Relaxed structures: Zn0.4375Mg0.5625S0.8125Se0.1875/Zn0.4375Mg0.5625S on Zn0.4375Mg0.5625S(001)

Each layer is strained to the substrate's lattice, and an alloy is one quasirandom cell.

Bulk Zn0.4375Mg0.5625S0.8125Se0.1875, strained in its (001) plane (9 Mg, 13 S, 3 Se and 7 Zn atoms), relaxed in r2SCAN+rVV10:
32
Lattice="7.8149 0 0 0 7.8149 0 0 0 11.2939" pbc="T T T"
Mg 3.934 0.049 0.721
Zn 7.792 0.044 0.738
Zn 3.977 3.865 0.661
Zn 7.741 3.871 0.676
Se 1.957 3.847 2.035
S 1.9 0.08 2.084
S 5.917 0.066 2.114
S 5.854 3.832 2.054
Mg 5.832 5.844 3.424
Zn 1.935 1.924 3.528
Zn 5.879 1.959 3.473
Mg 1.981 5.918 3.493
S 3.925 1.924 4.795
S 7.793 1.991 4.859
S 3.934 5.886 4.912
Se 7.782 5.837 5
Mg 3.919 0.029 6.347
Zn 7.755 3.811 6.334
Mg 3.993 3.873 6.255
Mg 7.789 0.11 6.425
Se 1.927 3.894 7.725
S 1.965 0.007 7.809
S 5.911 3.827 7.781
S 5.837 0.052 7.859
Zn 5.873 1.958 9.205
Mg 5.883 5.83 9.218
Mg 1.939 1.923 9.276
Mg 1.934 5.89 9.283
S 7.734 1.939 10.638
S 3.985 2 10.573
S 3.932 5.822 10.671
S 7.791 5.88 10.736

A superlattice of the two layers (26 Mg, 43 S, 5 Se and 22 Zn atoms), relaxed in r2SCAN:
96
Lattice="7.8149 0 0 0 7.8149 0 0 0 33.5282" pbc="T T T"
Zn 3.952 3.859 0.617
Zn 0.009 0.046 0.728
Mg 3.883 0.056 0.685
Zn 7.769 3.874 0.675
S 5.843 3.824 2.007
Se 1.971 3.861 2.048
S 1.903 0.067 2.107
S 5.899 0.077 2.054
Zn 5.876 1.955 3.449
Mg 5.822 5.852 3.376
Zn 1.943 1.924 3.525
Mg 1.985 5.917 3.516
S 3.935 1.924 4.793
S 7.791 1.985 4.847
S 3.952 5.887 4.906
Se 7.761 5.836 4.977
Mg 4 3.874 6.249
Mg 3.932 0.029 6.343
Zn 7.754 3.811 6.318
Mg 7.803 0.102 6.411
Se 1.932 3.892 7.712
S 1.977 0.002 7.796
S 5.851 0.049 7.845
S 5.914 3.826 7.771
Zn 5.878 1.955 9.195
Mg 5.89 5.829 9.199
Mg 1.95 1.918 9.262
Mg 1.947 5.886 9.272
S 7.743 1.935 10.623
S 3.992 1.992 10.57
S 3.945 5.817 10.662
S 7.797 5.878 10.712
Mg 3.95 0.04 12.011
Zn 7.789 0.037 12.018
Zn 3.993 3.861 11.957
Zn 7.749 3.872 11.953
S 1.906 0.074 13.35
Se 1.957 3.838 13.317
S 5.926 0.055 13.421
S 5.876 3.835 13.355
Mg 5.845 5.837 14.744
Zn 1.92 1.905 14.808
Zn 5.905 1.958 14.783
Mg 1.987 5.92 14.751
S 3.916 1.951 16.057
S 0 1.953 16.188
S 3.911 5.858 16.187
Se 0.014 5.855 16.303
Mg 3.906 0.038 17.551
Zn 0 0.088 17.633
Zn 0.007 3.811 17.64
Mg 3.891 3.865 17.563
S 5.892 0.025 18.95
S 1.919 0.079 18.977
S 1.908 3.837 19.008
S 5.894 3.881 18.963
Zn 1.931 1.946 20.393
Mg 5.881 1.943 20.411
Mg 1.919 5.88 20.368
Mg 5.886 5.871 20.37
S 3.843 1.959 21.747
S 0.063 1.902 21.807
S 3.9 5.863 21.776
S 7.813 5.91 21.851
Zn 0.016 0.013 23.201
Mg 3.874 0.016 23.202
Mg 0.018 3.891 23.21
Mg 3.878 3.899 23.21
S 5.914 0.061 24.551
S 5.863 3.863 24.606
S 1.882 7.812 24.623
S 1.938 3.914 24.674
Zn 5.891 1.948 25.942
Zn 1.912 1.945 25.952
Zn 1.914 5.873 25.968
Mg 5.891 5.883 25.957
S 3.901 1.94 27.204
S 7.81 1.95 27.32
S 3.847 5.877 27.269
S 0.056 5.87 27.383
Mg 3.871 3.888 28.646
Zn 0.018 0.018 28.682
Mg 3.867 0.023 28.675
Zn 0.013 3.894 28.665
S 5.905 3.923 29.991
S 5.904 7.807 30.006
S 1.888 0.049 30.103
S 1.885 3.857 30.072
Mg 5.901 1.962 31.409
Zn 1.904 1.968 31.455
Mg 1.911 5.845 31.495
Mg 5.894 5.86 31.458
S 3.865 1.995 32.744
S 0.034 1.948 32.868
S 3.917 5.829 32.87
S 7.797 5.877 32.97
